Relaxed structures: Im-3m Nb(110) on Ia-3d Y3Al5O12(110)

12 cells of Nb(110) on 1 of Y3Al5O12(110), with [2-21] along [1-1-1]; the film is strained by +5.0% and +5.0% in the plane and −6.7% along its normal. The learned potential PET-MAD placed the film on the substrate, for up to three pairs of terminations. DFT then relaxed up to 6 Å on each side of the interface, with the rest of the substrate held and the rest of the film rigid, and the same atoms of each slab alone.

The strained slab of Im-3m Nb(110) alone (Nb60), relaxed in r2SCAN+rVV10:
60
Lattice="10.3752 0 0 -3.4584 9.7819 0 0 0 21.6" pbc="T T F"
Nb 10.002 0.732 6.548
Nb 7.12 1.547 6.548
Nb 4.237 2.362 6.548
Nb 1.355 3.178 6.548
Nb 8.849 3.993 6.548
Nb 5.967 4.808 6.548
Nb 3.085 5.623 6.548
Nb 0.203 6.438 6.548
Nb 7.696 7.253 6.548
Nb 4.814 8.069 6.548
Nb 1.932 8.884 6.548
Nb -0.95 9.699 6.548
Nb 4.813 0.734 8.613
Nb 1.931 1.549 8.613
Nb 9.424 2.364 8.613
Nb 6.542 3.179 8.613
Nb 3.66 3.994 8.613
Nb 0.778 4.81 8.613
Nb 8.272 5.625 8.613
Nb 5.39 6.44 8.613
Nb 2.508 7.255 8.613
Nb -0.374 8.07 8.613
Nb 7.119 8.885 8.613
Nb 4.237 9.701 8.613
Nb 10 0.735 10.799
Nb 7.118 1.55 10.799
Nb 4.236 2.366 10.799
Nb 1.354 3.181 10.799
Nb 8.847 3.996 10.799
Nb 5.965 4.811 10.799
Nb 3.083 5.626 10.799
Nb 0.201 6.441 10.799
Nb 7.694 7.256 10.799
Nb 4.812 8.072 10.799
Nb 1.93 8.887 10.799
Nb -0.952 9.702 10.799
Nb 4.813 0.734 13.018
Nb 1.931 1.549 13.018
Nb 9.424 2.364 13.018
Nb 6.542 3.179 13.018
Nb 3.66 3.994 13.018
Nb 0.778 4.809 13.018
Nb 8.272 5.625 13.018
Nb 5.39 6.44 13.018
Nb 2.508 7.255 13.018
Nb -0.374 8.07 13.018
Nb 7.119 8.885 13.018
Nb 4.237 9.7 13.018
Nb 10.005 0.728 15.095
Nb 7.123 1.543 15.095
Nb 4.241 2.358 15.095
Nb 1.359 3.173 15.095
Nb 8.852 3.989 15.095
Nb 5.97 4.804 15.095
Nb 3.088 5.619 15.095
Nb 0.206 6.434 15.095
Nb 7.699 7.249 15.095
Nb 4.817 8.064 15.095
Nb 1.935 8.88 15.095
Nb -0.947 9.695 15.095
